Relaxed point defects in NdTaO4 (P21/c)

Each is one defect in a periodic cell, named by the atoms that it adds and removes. Nearby atoms may have rearranged, and its site needn't be the most stable one. Unless it was free, the lattice is the bulk crystal's, which may come from another functional.

One O vacancy (Nd16O63Ta16, charge +2), loosely relaxed in r2SCAN:
95
Lattice="0 10.9801 0 -6.2745 5.49 -7.6052 -8.956 5.49 7.6037" pbc="T T T"
Ta -7.936 9.806 -6.153
O -6.085 8.862 -6.11
O -6.07 14.251 -6.072
Ta -7.794 15.186 -6.12
O -7.106 6.011 -5.371
Ta -5.572 7.211 -5.431
O -7.141 11.535 -5.347
Ta -5.436 12.463 -5.269
O -4.231 11.034 -4.8
Nd -9.461 17.989 -4.573
Nd -9.47 12.548 -4.542
O -8.114 9.07 -4.261
O -8.133 14.56 -4.225
O -5.603 7.232 -3.459
O -5.757 12.876 -3.36
Nd -4.385 9.467 -3.023
Nd -4.457 3.897 -2.924
O -9.648 10.953 -2.822
O -9.642 16.428 -2.816
O -2.446 8.315 -2.568
O -2.474 2.792 -2.469
O -10.086 8.325 -2.541
O -10.096 13.811 -2.497
Ta -8.488 9.522 -2.345
O -6.766 10.464 -2.272
Ta -8.473 15.003 -2.315
O -6.745 15.935 -2.266
O -7.752 7.735 -1.616
Ta -6.095 6.737 -1.493
Ta -6.133 12.209 -1.472
O -7.8 13.218 -1.521
O -12.075 11.033 -1.269
O -4.474 11.021 -1.288
O -12.093 16.511 -1.277
O -4.472 5.524 -1.247
O -12.482 19.124 -1.052
O -4.882 8.155 -1.038
O -4.912 13.649 -0.999
O -12.499 13.648 -0.942
Nd -2.571 6.765 -0.817
Nd -10.151 17.708 -0.795
Nd -10.165 12.225 -0.745
Nd -2.54 12.174 -0.747
O -1.249 4.718 -0.432
O -8.869 10.137 -0.427
O -1.199 10.152 -0.424
O -8.786 15.683 -0.431
O -6.435 6.345 0.413
O -6.422 11.775 0.425
O -13.994 17.339 0.435
O -13.941 11.724 0.574
Nd -12.665 9.612 0.672
Nd -5.177 4.251 0.763
Nd -5.094 9.731 0.767
Nd -12.62 15.262 0.773
O -2.71 2.808 0.974
O -10.387 8.3 0.98
O -2.706 8.283 0.986
O -10.294 13.816 1.007
O -3.212 5.445 1.312
O -3.144 10.893 1.303
O -10.737 16.429 1.276
O -10.846 10.884 1.398
O -7.472 8.737 1.543
Ta -9.172 9.706 1.482
O -7.421 14.229 1.507
Ta -9.095 15.24 1.472
O -8.476 11.483 2.236
O -8.476 6.024 2.292
Ta -6.778 6.973 2.332
Ta -6.744 12.44 2.323
O -12.725 13.4 2.43
O -5.157 8.163 2.53
O -5.137 13.634 2.506
O -12.778 19.226 2.592
O -5.619 5.53 2.794
O -5.589 11.009 2.812
Nd -10.833 17.989 3.033
Nd -10.593 12.555 3.064
O -9.491 9.032 3.395
O -9.409 14.611 3.385
O -7.114 12.88 4.211
O -7.081 7.38 4.279
Nd -5.782 3.975 4.545
Nd -5.778 9.452 4.578
O -11.067 10.892 4.724
O -10.995 16.419 4.796
Ta -9.851 9.497 5.277
O -8.141 10.481 5.334
Ta -9.785 15.024 5.293
O -8.086 15.967 5.39
Ta -7.419 6.764 6.148
Ta -7.458 12.218 6.112
O -9.135 13.219 6.057
O -9.105 7.749 6.17

One O vacancy (Nd16O63Ta16), loosely relaxed in r2SCAN:
95
Lattice="0 10.9801 0 -6.2745 5.49 -7.6052 -8.956 5.49 7.6037" pbc="T T T"
O -6.068 8.751 -6.175
Ta -7.768 9.718 -6.149
O -6.117 14.183 -6.121
Ta -7.796 15.184 -6.13
O -7.104 5.941 -5.284
O -7.11 11.478 -5.325
Ta -5.417 12.461 -5.275
Ta -5.471 6.981 -5.244
O -4.218 11.045 -4.78
Nd -9.468 12.496 -4.575
Nd -9.447 17.998 -4.574
O -8.086 9.041 -4.237
O -8.135 14.525 -4.231
O -5.648 7.295 -3.35
O -5.735 12.915 -3.375
Nd -4.432 4.018 -3.048
Nd -4.409 9.46 -3.019
O -9.627 10.932 -2.827
O -9.631 16.425 -2.828
O -2.508 2.82 -2.521
O -10.082 8.316 -2.521
O -2.473 8.318 -2.511
O -10.099 13.803 -2.508
Ta -8.451 9.508 -2.339
O -6.75 10.477 -2.272
Ta -8.468 14.991 -2.333
O -6.759 15.943 -2.249
O -7.767 7.731 -1.562
Ta -6.091 12.258 -1.476
O -7.797 13.213 -1.53
Ta -6.094 6.73 -1.425
O -12.082 11.059 -1.29
O -4.46 11.056 -1.283
O -12.093 16.537 -1.296
O -4.464 5.542 -1.248
O -4.916 8.175 -0.977
O -12.529 13.672 -0.987
O -4.912 13.691 -1.003
O -12.542 19.167 -0.978
Nd -2.537 6.725 -0.78
Nd -10.137 12.205 -0.771
Nd -2.519 12.212 -0.775
Nd -10.15 17.691 -0.784
O -1.226 4.695 -0.462
O -8.819 10.156 -0.435
O -1.201 10.163 -0.428
O -8.817 15.653 -0.434
O -6.429 6.293 0.446
O -14.07 11.826 0.422
O -6.406 11.809 0.427
O -14.023 17.275 0.434
Nd -5.082 4.253 0.79
Nd -12.764 9.805 0.767
Nd -5.089 9.758 0.78
Nd -12.7 15.22 0.781
O -2.683 2.799 0.986
O -10.306 8.268 0.973
O -2.72 8.288 0.983
O -10.316 13.782 0.984
O -3.138 5.415 1.297
O -10.797 10.89 1.311
O -3.136 10.91 1.296
O -10.762 16.398 1.281
O -7.443 8.735 1.532
Ta -9.148 9.7 1.469
O -7.432 14.231 1.528
Ta -9.13 15.211 1.471
O -8.472 5.996 2.278
O -8.475 11.491 2.25
Ta -6.769 12.452 2.331
Ta -6.775 6.971 2.36
O -5.14 8.157 2.516
O -12.76 13.616 2.531
O -5.131 13.637 2.521
O -12.768 19.195 2.513
O -5.594 5.538 2.831
O -5.602 11.019 2.817
Nd -10.782 12.517 3.028
Nd -10.831 17.996 3.019
O -9.504 9.061 3.359
O -9.473 14.563 3.374
O -7.106 7.43 4.232
O -7.095 12.903 4.232
Nd -5.77 3.966 4.582
Nd -5.778 9.456 4.573
O -11.07 10.909 4.739
O -10.984 16.425 4.786
Ta -9.838 9.509 5.261
O -8.14 10.493 5.313
Ta -9.804 15.004 5.277
O -8.101 15.967 5.348
O -9.152 7.75 6.041
Ta -7.447 12.246 6.138
O -9.143 13.221 6.074
Ta -7.452 6.763 6.158

One O vacancy (Nd16O63Ta16, charge +1, atomic moments summing to 0.5 μB), loosely relaxed in r2SCAN:
95
Lattice="0 10.9801 0 -6.2745 5.49 -7.6052 -8.956 5.49 7.6037" pbc="T T T"
O -6.069 8.77 -6.114
Ta -7.846 9.752 -6.145
O -6.095 14.211 -6.099
Ta -7.798 15.177 -6.122
O -7.11 5.97 -5.323
Ta -5.511 7.063 -5.339
O -7.124 11.498 -5.331
Ta -5.425 12.457 -5.275
O -4.227 11.033 -4.79
Nd -9.466 12.521 -4.557
Nd -9.456 17.992 -4.572
O -8.107 9.053 -4.244
O -8.136 14.543 -4.229
O -5.651 7.292 -3.397
O -5.747 12.899 -3.371
Nd -4.446 3.965 -3.001
Nd -4.396 9.459 -3.025
O -9.638 10.946 -2.823
O -9.639 16.43 -2.819
O -2.491 2.81 -2.497
O -10.086 8.323 -2.528
O -2.458 8.315 -2.534
O -10.097 13.81 -2.507
Ta -8.473 9.519 -2.337
O -6.762 10.474 -2.273
Ta -8.472 15.002 -2.318
O -6.755 15.946 -2.261
O -7.765 7.737 -1.572
Ta -6.097 6.742 -1.469
Ta -6.111 12.238 -1.48
O -7.798 13.22 -1.525
O -4.47 5.536 -1.252
O -12.078 11.043 -1.285
O -4.47 11.039 -1.288
O -12.092 16.524 -1.288
O -4.896 8.165 -1.004
O -12.506 13.656 -0.967
O -4.911 13.675 -1.01
O -12.514 19.148 -1.004
Nd -2.555 6.737 -0.797
Nd -10.159 12.218 -0.76
Nd -2.534 12.19 -0.765
Nd -10.159 17.705 -0.785
O -1.226 4.698 -0.439
O -8.847 10.151 -0.429
O -1.2 10.157 -0.426
O -8.802 15.671 -0.433
O -6.431 6.32 0.432
O -6.414 11.799 0.425
O -14.013 17.299 0.433
O -14.003 11.772 0.476
Nd -12.714 9.711 0.728
Nd -5.133 4.254 0.769
Nd -5.095 9.748 0.768
Nd -12.661 15.236 0.779
O -2.687 2.792 0.982
O -10.359 8.298 0.978
O -2.712 8.278 0.985
O -10.301 13.802 0.994
O -3.164 5.411 1.311
O -3.141 10.897 1.299
O -10.751 16.414 1.279
O -10.821 10.9 1.351
O -7.461 8.74 1.536
Ta -9.161 9.71 1.478
O -7.424 14.237 1.518
Ta -9.112 15.227 1.475
O -8.478 11.492 2.246
O -8.477 6.016 2.285
Ta -6.773 6.971 2.334
Ta -6.754 12.447 2.325
O -5.147 8.158 2.518
O -12.73 13.528 2.488
O -5.133 13.635 2.509
O -12.771 19.195 2.55
O -5.608 5.531 2.81
O -5.6 11.011 2.812
Nd -10.828 17.991 3.026
Nd -10.684 12.543 3.051
O -9.495 9.049 3.379
O -9.442 14.587 3.379
O -7.1 12.892 4.223
O -7.088 7.406 4.253
Nd -5.778 3.968 4.563
Nd -5.78 9.455 4.574
O -11.06 10.904 4.738
O -10.991 16.421 4.789
Ta -9.843 9.503 5.271
O -8.138 10.487 5.324
Ta -9.796 15.016 5.292
O -8.094 15.968 5.361
Ta -7.432 6.765 6.139
O -9.126 7.749 6.103
Ta -7.451 12.231 6.126
O -9.137 13.221 6.065
